Relaxed structures from a DFT study of one Sn atom on free-standing pristine monolayer 1T-PtS2

They can include metastable forms and reference structures, such as a clean host or a free molecule. Learned potentials proposed many of the starting structures, and made any amorphous part.

A slab (16 Pt, 32 S and 1 Sn atoms), relaxed in r2SCAN+rVV10:
49
Lattice="14.0943 0 0 -7.0471 12.206 0 0 0 16" pbc="T T F"
S 7.926 2.544 5.832
S 0.879 2.53 5.898
S 4.42 2.559 5.864
S 11.432 2.56 5.863
S -0.88 5.597 5.888
S 2.638 5.597 5.888
S 6.159 5.573 5.864
S 9.692 5.572 5.864
S 0.879 8.644 5.888
S -2.657 8.654 5.899
S 4.415 8.654 5.899
S 7.926 8.667 5.89
S -4.424 11.688 5.889
S -0.86 11.706 5.863
S 2.619 11.706 5.864
S 6.182 11.688 5.889
Pt 2.66 1.528 7.132
Pt 6.177 1.534 7.111
Pt 9.675 1.535 7.111
Pt 13.192 1.528 7.133
Pt 0.879 4.576 7.136
Pt 4.405 4.577 7.126
Pt 7.926 4.563 7.112
Pt 11.447 4.577 7.127
Pt -0.884 7.631 7.137
Pt 2.642 7.631 7.137
Pt 6.173 7.612 7.134
Pt 9.679 7.612 7.134
Pt -2.633 10.698 7.133
Pt 0.879 10.684 7.127
Pt 4.391 10.698 7.134
Pt 7.926 10.681 7.139
S 4.42 0.52 8.381
S 7.926 0.519 8.366
S 11.432 0.52 8.382
S -0.893 3.564 8.379
S 2.651 3.564 8.379
S 6.172 3.557 8.366
S 9.68 3.557 8.366
S -2.648 6.602 8.379
S 0.879 6.612 8.382
S 4.405 6.602 8.379
S 7.926 6.592 8.382
S -0.876 9.672 8.379
S 2.633 9.672 8.38
S 0.879 0.513 8.457
S -4.404 9.663 8.46
S 6.161 9.662 8.459
Sn -6.167 10.683 10.168

A slab (16 Pt, 32 S and 1 Sn atoms), relaxed in r2SCAN+rVV10:
49
Lattice="14.0943 0 0 -7.0471 12.206 0 0 0 16" pbc="T T F"
S 4.522 2.613 5.794
S 7.876 2.615 5.793
S 6.201 5.517 5.793
S 6.2 11.72 5.846
S 0.902 2.558 5.854
S 11.498 2.558 5.855
S -0.847 5.619 5.852
S 2.675 5.617 5.851
S 9.724 5.617 5.852
S -2.607 8.666 5.852
S 0.913 8.667 5.852
S 4.438 8.683 5.855
S 7.962 8.683 5.855
S -4.382 11.711 5.854
S -0.847 11.718 5.851
S 2.689 11.712 5.855
Pt -0.846 1.555 7.105
Pt 2.701 1.562 7.071
Pt 6.2 1.553 7.092
Pt 9.698 1.562 7.07
Pt -2.612 4.598 7.098
Pt 0.918 4.599 7.098
Pt 4.443 4.596 7.093
Pt 7.957 4.596 7.093
Pt -4.373 7.648 7.098
Pt 2.679 7.649 7.099
Pt 6.2 7.621 7.07
Pt -0.847 7.651 7.102
Pt -6.125 10.699 7.105
Pt -2.608 10.705 7.098
Pt 0.914 10.705 7.099
Pt 4.433 10.699 7.106
S 4.44 0.543 8.331
S 7.96 0.544 8.33
S 2.688 3.577 8.331
S 6.199 3.582 8.346
S 9.711 3.577 8.331
S -2.613 6.631 8.347
S 0.918 6.631 8.348
S 4.449 6.625 8.33
S 7.951 6.625 8.331
S -0.847 9.689 8.348
S 0.847 0.491 8.41
S 11.556 0.491 8.41
S -0.847 3.588 8.353
S -4.365 9.682 8.353
S 2.672 9.682 8.353
S 6.201 9.765 8.41
Sn 6.2 11.719 10.207

A slab (16 Pt, 32 S and 1 Sn atoms), relaxed in r2SCAN+rVV10:
49
Lattice="14.0943 0 0 -7.0471 12.206 0 0 0 16" pbc="T T F"
S 4.402 2.543 5.832
S 11.45 2.53 5.9
S 0.894 2.558 5.865
S 7.908 2.559 5.864
S -0.886 5.597 5.888
S 2.635 5.574 5.864
S 6.169 5.572 5.863
S 9.69 5.597 5.889
S -2.645 8.644 5.889
S 0.891 8.654 5.9
S 4.402 8.667 5.89
S 7.913 8.654 5.9
S -4.383 11.706 5.863
S -0.906 11.706 5.864
S 2.658 11.688 5.89
S 6.146 11.688 5.891
Pt -0.864 1.528 7.135
Pt 2.654 1.535 7.111
Pt 6.15 1.535 7.112
Pt 9.668 1.528 7.134
Pt 0.881 4.577 7.127
Pt 4.402 4.563 7.111
Pt 7.923 4.577 7.127
Pt 11.45 4.577 7.138
Pt -0.881 7.631 7.138
Pt 2.649 7.612 7.134
Pt 6.155 7.612 7.134
Pt 9.686 7.63 7.138
Pt -6.157 10.698 7.133
Pt -2.645 10.684 7.127
Pt 0.868 10.698 7.134
Pt 4.402 10.681 7.14
S 0.898 0.52 8.383
S 4.402 0.519 8.366
S 7.907 0.52 8.382
S -0.873 3.564 8.38
S 2.648 3.557 8.366
S 6.156 3.557 8.366
S 9.677 3.564 8.38
S -2.645 6.612 8.384
S 0.882 6.602 8.38
S 4.402 6.591 8.382
S 7.923 6.602 8.38
S -4.399 9.672 8.38
S -0.891 9.672 8.38
S 11.45 0.513 8.459
S 2.638 9.662 8.459
S 6.167 9.662 8.46
Sn 4.403 10.683 10.168

A slab (16 Pt, 32 S and 1 Sn atoms), relaxed in r2SCAN+rVV10:
49
Lattice="14.0943 0 0 -7.0471 12.206 0 0 0 16" pbc="T T F"
Pt 4.403 10.681 6.479
S 4.402 8.383 6.624
S 2.413 11.83 6.624
S 6.393 11.831 6.624
S 0.859 2.538 6.795
S 4.402 2.544 6.764
S 7.946 2.537 6.793
S 11.45 2.535 6.813
S -0.882 5.595 6.794
S 2.636 5.616 6.795
S 6.168 5.616 6.793
S 9.687 5.595 6.793
S -2.644 8.648 6.794
S 0.886 8.651 6.814
S 7.918 8.652 6.813
S -4.422 11.685 6.794
S -0.867 11.685 6.794
Pt 2.645 1.53 8.022
Pt 6.16 1.53 8.022
Pt -2.645 4.589 8.05
Pt 0.878 4.579 8.039
Pt 4.402 4.573 8.022
Pt 7.926 4.579 8.037
Pt -4.398 7.625 8.05
Pt -2.645 10.681 8.038
Pt -0.862 1.548 8.065
Pt 9.667 1.547 8.063
Pt -0.892 7.625 8.051
Pt 2.633 7.602 8.065
Pt 6.171 7.602 8.064
Pt -6.14 10.689 8.064
Pt 0.851 10.689 8.064
Sn 4.402 10.682 8.942
S 0.903 0.523 9.3
S 4.403 0.517 9.273
S 7.903 0.523 9.299
S -0.885 3.6 9.319
S 2.647 3.558 9.273
S 6.158 3.558 9.272
S 9.689 3.6 9.318
S -2.645 6.613 9.294
S 0.844 6.595 9.32
S 4.403 6.586 9.3
S 7.96 6.595 9.318
S -4.374 9.643 9.319
S -0.916 9.644 9.319
S 11.449 0.812 9.521
S 2.379 9.513 9.521
S 6.426 9.513 9.521

A slab (16 Pt, 32 S and 1 Sn atoms), relaxed in r2SCAN+rVV10:
49
Lattice="14.0943 0 0 -7.0471 12.206 0 0 0 16" pbc="T T F"
Pt 7.925 10.682 6.479
S 7.926 8.384 6.625
S -4.179 11.831 6.624
S 5.936 11.83 6.622
S 0.879 2.535 6.813
S 4.382 2.537 6.794
S 7.926 2.544 6.763
S 11.47 2.537 6.793
S -0.883 5.595 6.793
S 2.641 5.595 6.793
S 6.16 5.616 6.794
S 9.691 5.616 6.793
S 0.879 8.647 6.793
S -2.653 8.651 6.813
S 4.41 8.651 6.813
S -0.899 11.685 6.793
S 2.657 11.685 6.793
Pt 6.169 1.53 8.021
Pt 9.683 1.529 8.021
Pt -2.644 4.578 8.037
Pt 0.879 4.588 8.05
Pt 4.402 4.579 8.038
Pt 7.926 4.573 8.022
Pt -0.874 7.625 8.049
Pt 2.632 7.625 8.05
Pt 0.879 10.681 8.036
Pt 2.661 1.547 8.064
Pt 13.191 1.547 8.063
Pt 6.157 7.602 8.064
Pt 9.695 7.602 8.064
Pt -2.617 10.689 8.063
Pt 4.375 10.689 8.063
Sn 7.926 10.681 8.942
S 4.426 0.523 9.299
S 7.926 0.516 9.271
S 11.426 0.523 9.298
S -0.881 3.6 9.318
S 2.639 3.6 9.319
S 6.17 3.558 9.272
S 9.682 3.557 9.272
S -2.61 6.594 9.318
S 0.879 6.613 9.293
S 4.368 6.595 9.319
S 7.926 6.586 9.3
S -0.85 9.644 9.317
S 2.608 9.644 9.318
S 0.879 0.812 9.521
S -4.144 9.513 9.521
S 5.902 9.513 9.521

A slab (16 Pt, 32 S and 1 Sn atoms), relaxed in r2SCAN+rVV10:
49
Lattice="14.0943 0 0 -7.0471 12.206 0 0 0 16" pbc="T T F"
S 4.894 10.982 5.885
Sn 6.618 11.961 7.016
S 4.323 8.427 7.329
S 2.408 11.739 7.331
S 11.476 2.65 7.437
S 8.031 8.615 7.435
S 4.436 2.563 7.526
S 7.914 2.58 7.478
S 0.973 2.66 7.51
S 6.189 5.567 7.478
S 9.72 5.614 7.5
S -4.256 11.722 7.508
S -0.844 5.635 7.575
S 2.647 5.609 7.557
S 0.879 8.647 7.576
S -2.59 8.66 7.575
S -0.866 11.696 7.559
Pt 4.272 10.607 8.281
Pt 9.7 1.543 8.631
Pt 6.184 7.632 8.63
Pt -0.85 1.655 8.663
Pt 7.95 4.592 8.739
Pt -6.039 10.645 8.66
Pt 6.192 1.547 8.767
Pt 2.687 1.553 8.764
Pt -2.622 4.618 8.78
Pt 0.914 4.62 8.825
Pt 4.434 4.592 8.766
Pt -4.36 7.629 8.78
Pt -0.857 7.644 8.845
Pt 2.654 7.626 8.794
Pt -2.591 10.69 8.825
Pt 0.882 10.695 8.797
S 11.51 0.402 9.638
S 6.102 9.771 9.636
S 0.876 0.506 9.906
S 2.785 9.745 9.919
S 4.436 0.538 10.043
S 7.988 0.551 9.979
S 9.717 3.539 9.965
S 2.682 3.575 10.043
S 6.201 3.582 10.006
S 4.469 6.646 9.977
S 7.922 6.649 9.965
S -0.876 3.674 10.113
S -2.63 6.621 10.07
S 0.899 6.64 10.113
S -4.308 9.615 10.11
S -0.851 9.666 10.115

A slab (16 Pt, 32 S and 1 Sn atoms), relaxed in r2SCAN+rVV10:
49
Lattice="14.0943 0 0 -7.0471 12.206 0 0 0 16" pbc="T T F"
Sn 13.215 1.175 5.929
S 6.169 11.001 6.863
S 6.169 5.546 7.342
S 4.38 8.535 7.271
S 7.958 8.535 7.271
S -4.382 11.705 7.278
S -0.878 11.706 7.339
S 2.626 11.705 7.277
S 4.411 2.545 7.353
S 7.926 2.546 7.353
S 0.919 2.641 7.366
S 11.419 2.642 7.367
S 2.649 5.613 7.366
S 9.688 5.614 7.367
S -0.878 5.655 7.416
S -2.637 8.651 7.374
S 0.88 8.651 7.374
Pt 4.41 10.617 8.44
Pt 7.928 10.617 8.44
Pt 6.169 7.586 8.548
Pt 2.635 1.516 8.57
Pt 6.169 1.53 8.599
Pt 9.702 1.516 8.57
Pt -0.879 1.666 8.614
Pt 4.402 4.568 8.607
Pt 7.936 4.568 8.607
Pt -4.401 7.642 8.625
Pt 2.644 7.641 8.624
Pt -2.646 10.7 8.583
Pt 0.889 10.7 8.583
Pt -2.636 4.652 8.654
Pt 0.88 4.652 8.654
Pt -0.878 7.672 8.655
S 0.802 0.455 9.677
S 11.534 0.455 9.677
S 6.169 9.643 9.715
S 4.381 0.521 9.827
S 7.956 0.521 9.827
S 4.416 6.612 9.843
S 7.922 6.612 9.844
S -4.446 9.724 9.814
S 2.689 9.723 9.814
S 2.635 3.551 9.858
S 6.169 3.553 9.855
S 9.702 3.551 9.858
S -2.639 6.655 9.912
S 0.882 6.654 9.911
S -0.878 9.721 9.86
S -0.879 3.884 10.071

A slab (16 Pt and 32 S atoms), relaxed in r2SCAN+rVV10:
48
Lattice="14.0943 0 0 -7.0471 12.206 0 0 0 16" pbc="T T F"
Pt 4.403 10.681 6.541
S 4.402 8.449 6.644
S 2.469 11.797 6.644
S 6.336 11.798 6.644
S 0.884 2.532 6.837
S 7.921 2.531 6.836
S 11.45 2.526 6.829
S -0.882 5.595 6.838
S 2.654 5.598 6.837
S 6.151 5.598 6.836
S 9.687 5.595 6.837
S -2.644 8.648 6.837
S 0.895 8.656 6.83
S 7.91 8.656 6.829
S -4.415 11.709 6.836
S -0.874 11.709 6.836
S 4.402 2.544 6.867
Pt 2.634 1.523 8.106
Pt 6.171 1.523 8.105
Pt 9.711 1.492 8.096
Pt 13.188 1.492 8.098
Pt 0.878 4.579 8.088
Pt 4.402 4.586 8.106
Pt 7.926 4.579 8.086
Pt 11.449 4.568 8.079
Pt -0.874 7.635 8.08
Pt 9.679 7.635 8.079
Pt 2.659 7.667 8.098
Pt 6.145 7.667 8.097
Pt -2.645 10.681 8.087
Pt 0.921 10.679 8.097
Pt 7.884 10.679 8.097
S 0.859 0.498 9.348
S 4.403 0.5 9.344
S 7.946 0.498 9.348
S -0.89 3.539 9.326
S 9.694 3.539 9.325
S 2.633 3.566 9.344
S 6.173 3.566 9.343
S -2.645 6.613 9.324
S 0.895 6.629 9.327
S 4.403 6.636 9.348
S 7.91 6.629 9.325
S -4.429 9.67 9.326
S -0.86 9.67 9.326
S 11.449 0.754 9.458
S 2.429 9.542 9.459
S 6.376 9.542 9.459
